Relaxed surfaces of C3Ta2Mo (P63/mmc)

Miller indices refer to the conventional cell with roughly a = 3.1 Å, c = 15.6 Å. A slab's termination, or an adsorbate's site, needn't be the most stable one. Unless it was free, the lattice is the bulk crystal's, which may come from another functional.

A (10-10) slab (24 C, 8 Mo and 16 Ta atoms), relaxed in r2SCAN:
48
Lattice="3.0864 0 0 0 15.7291 0 0 0 28.2646" pbc="T T F"
Mo 0 11.797 7.825
C 1.543 10.44 8.365
C 1.543 13.153 8.365
Ta 0 9.241 9.343
Ta 0 14.353 9.343
C 1.543 0.035 10.035
C 1.543 7.83 10.035
Mo 1.543 11.797 10.236
C 0 10.472 11.02
C 0 13.122 11.02
Ta 0 1.235 11.07
Ta 0 6.629 11.07
C 1.543 2.607 11.817
C 1.543 5.257 11.817
Ta 1.543 9.17 11.955
Ta 1.543 14.424 11.955
Mo 0 3.932 12.675
C 0 0.018 12.773
C 0 7.846 12.773
Mo 0 11.797 12.877
Ta 1.543 1.292 13.696
Ta 1.543 6.573 13.696
C 1.543 10.507 13.722
C 1.543 13.086 13.722
C 0 2.643 14.542
C 0 5.222 14.542
Ta 0 9.156 14.569
Ta 0 14.438 14.569
Mo 1.543 3.932 15.387
C 1.543 7.883 15.491
C 1.543 15.711 15.491
Mo 1.543 11.797 15.589
Ta 0 1.305 16.31
Ta 0 6.559 16.31
C 0 10.472 16.447
C 0 13.122 16.447
C 1.543 2.607 17.244
C 1.543 5.258 17.244
Ta 1.543 9.1 17.195
Ta 1.543 14.494 17.195
Mo 0 3.932 18.028
C 0 7.899 18.229
C 0 15.695 18.229
Ta 1.543 1.376 18.922
Ta 1.543 6.488 18.922
C 0 2.576 19.9
C 0 5.289 19.9
Mo 1.543 3.932 20.44

A (20-21) slab (48 C, 16 Mo and 32 Ta atoms), relaxed in r2SCAN with the first 51 atoms held:
96
Lattice="3.0864 0 0 1.5432 31.5716 0 0 0 28.8824" pbc="T T F"
Ta 1.543 8.725 11.663
C 1.543 31.119 11.778
Ta 3.086 21.942 11.892
Mo 3.086 3.466 12.111
Ta 1.543 14.03 12.114
C 3.086 25.832 12.223
C 3.086 7.384 12.444
C 1.543 17.92 12.445
C 3.086 28.419 12.443
C 1.543 20.507 12.665
Ta 1.543 0.738 12.773
Mo 3.086 11.302 12.777
Ta 1.543 24.397 12.995
C 3.086 15.22 13.11
Ta 1.543 6.043 13.224
Mo 3.086 19.138 13.442
Ta 1.543 29.703 13.446
C 1.543 9.933 13.555
C 3.086 2.021 13.776
C 1.543 12.52 13.774
C 3.086 23.056 13.775
C 3.086 4.608 13.996
Ta 1.543 16.41 14.105
Mo 3.086 26.975 14.108
Ta 3.086 8.498 14.327
C 3.086 30.893 14.441
Ta 1.543 21.715 14.556
Mo 1.543 3.239 14.774
Ta 3.086 13.804 14.778
C 1.543 25.606 14.886
C 1.543 7.157 15.107
C 3.086 17.694 15.108
C 1.543 28.193 15.106
C 3.086 20.281 15.328
Ta 3.086 0.511 15.437
Mo 1.543 11.076 15.44
Ta 3.086 24.171 15.658
C 1.543 14.994 15.773
Ta 3.086 5.816 15.887
Mo 1.543 18.912 16.106
Ta 3.086 29.476 16.109
C 3.086 9.707 16.218
C 1.543 1.795 16.44
C 3.086 12.294 16.438
C 1.543 22.83 16.439
C 1.543 4.382 16.66
Ta 3.086 16.184 16.768
Mo 1.543 26.748 16.772
Ta 1.543 8.272 16.99
C 1.543 30.666 17.105
Ta 3.086 21.489 17.219
Mo 3.086 11.733 7.797
C 1.543 10.331 8.224
Ta 1.543 30.061 8.29
C 1.543 13.046 8.456
Mo 3.086 27.43 9.037
C 3.086 31.324 8.996
Ta 3.086 9.042 9.09
Ta 3.086 14.171 9.528
C 1.543 26.017 9.522
C 1.543 7.561 9.669
C 1.543 28.658 9.855
Ta 3.086 0.909 10.181
Mo 1.543 11.53 10.184
C 1.543 15.526 10.357
Ta 3.086 24.756 10.412
Ta 3.086 6.285 10.629
Ta 3.086 29.866 10.816
C 3.086 10.132 10.859
C 1.543 23.24 10.981
C 1.543 2.213 11.066
C 3.086 12.787 11.084
C 1.543 4.856 11.303
Ta 3.086 16.623 11.52
Mo 1.543 27.208 11.531
Mo 3.086 3.016 17.367
Ta 1.543 13.588 17.361
C 3.086 27.814 17.49
C 3.086 25.274 17.616
C 1.543 17.424 17.798
C 3.086 6.994 17.902
Ta 1.543 0.415 18.009
C 1.543 20.076 18.027
Ta 1.543 23.91 18.263
Ta 1.543 5.494 18.442
C 3.086 14.68 18.523
Mo 3.086 18.674 18.702
C 3.086 1.5 19.104
C 3.086 22.612 19.224
C 3.086 4.223 19.331
Ta 1.543 16.032 19.351
Mo 1.543 2.821 19.747
Ta 1.543 21.144 19.806
C 3.086 17.151 20.425
C 3.086 19.857 20.67
Mo 1.543 18.455 21.093

A (10-11) slab (24 C, 8 Mo and 16 Ta atoms), relaxed in r2SCAN with the first 19 atoms held:
48
Lattice="3.0864 0 0 1.5432 15.9546 0 0 0 26.7581" pbc="T T F"
Mo 3.086 2.981 11.403
Ta 1.543 8.259 11.396
Ta 1.543 0.207 11.835
C 3.086 6.858 12.061
Ta 1.543 13.508 12.288
Ta 1.543 5.456 12.727
Mo 3.086 10.735 12.72
C 3.086 1.403 12.942
C 3.086 3.962 13.377
C 1.543 9.305 13.381
C 3.086 14.611 13.379
C 1.543 11.865 13.816
Mo 1.543 2.533 14.038
Ta 3.086 7.811 14.031
Ta 1.543 15.714 14.47
C 1.543 6.41 14.697
Ta 3.086 13.06 14.923
Ta 3.086 5.009 15.362
Mo 1.543 10.287 15.355
Mo 3.086 11.518 7.738
C 1.543 10.123 8.127
C 3.086 15.629 8.253
C 1.543 12.716 8.563
Ta 3.086 8.776 8.868
Ta 3.086 0.652 9.255
C 1.543 7.258 9.323
Ta 3.086 13.975 9.421
Ta 3.086 5.909 10.166
Mo 1.543 11.191 10.185
C 1.543 1.868 10.302
C 1.543 4.434 10.713
C 3.086 9.733 10.724
C 1.543 15.063 10.692
C 3.086 12.335 11.199
C 1.543 0.925 15.613
C 1.543 3.543 16.045
C 3.086 8.84 16.043
C 1.543 14.189 16.075
C 3.086 11.401 16.547
Mo 3.086 2.103 16.607
Ta 1.543 7.367 16.591
Ta 3.086 15.403 17.173
C 3.086 6.025 17.445
Ta 1.543 12.552 17.355
Ta 1.543 4.507 17.899
C 3.086 0.508 18.245
C 3.086 3.171 18.667
Mo 1.543 1.757 19.015

A (10-12) slab (30 C, 10 Mo and 20 Ta atoms), relaxed in r2SCAN with the first 26 atoms held:
60
Lattice="3.0864 0 0 0 16.6127 0 0 0 28.8231" pbc="T T F"
C 1.543 7.933 11.676
Ta 0 6.355 12.081
C 1.543 4.866 12.516
C 1.543 10.392 12.511
C 0 13.172 12.516
C 1.543 15.953 12.52
Ta 0 3.377 12.95
C 1.543 1.799 13.355
Mo 0 0.283 13.781
Mo 1.543 8.589 13.781
Ta 0 11.396 13.794
Ta 1.543 14.088 13.768
C 0 7.073 14.207
Ta 1.543 5.495 14.611
C 0 4.006 15.046
C 0 9.531 15.042
C 1.543 12.312 15.046
C 0 15.093 15.05
Ta 1.543 2.516 15.481
C 0 0.938 15.886
Mo 0 7.729 16.312
Ta 1.543 10.536 16.325
Ta 0 13.228 16.299
Mo 1.543 16.035 16.312
C 1.543 6.213 16.737
Ta 0 4.635 17.142
C 1.543 11.843 7.676
Ta 0 12.883 8.594
Mo 1.543 10.317 8.928
Ta 1.543 15.809 8.92
C 0 8.771 9.127
Ta 1.543 7.342 9.65
C 0 0.221 9.889
C 0 5.755 9.872
C 1.543 14.019 9.919
C 0 11.272 10.043
Ta 1.543 4.259 10.497
C 0 2.708 10.764
Mo 1.543 1.203 11.216
Ta 1.543 12.294 11.245
Mo 0 9.456 11.331
Ta 0 14.965 11.278
C 1.543 3.16 17.578
C 1.543 8.644 17.593
C 0 11.41 17.649
C 1.543 14.213 17.562
Ta 0 1.67 17.96
C 1.543 0.112 18.422
Mo 1.543 6.708 18.679
Mo 0 15.19 18.742
Ta 0 9.676 18.931
Ta 1.543 12.326 19.041
C 0 5.414 19.348
Ta 1.543 3.805 19.579
C 1.543 10.526 19.992
C 0 13.431 20.098
C 0 2.321 20.201
Ta 1.543 0.772 20.404
C 0 15.934 20.923
Mo 1.543 14.488 21.092
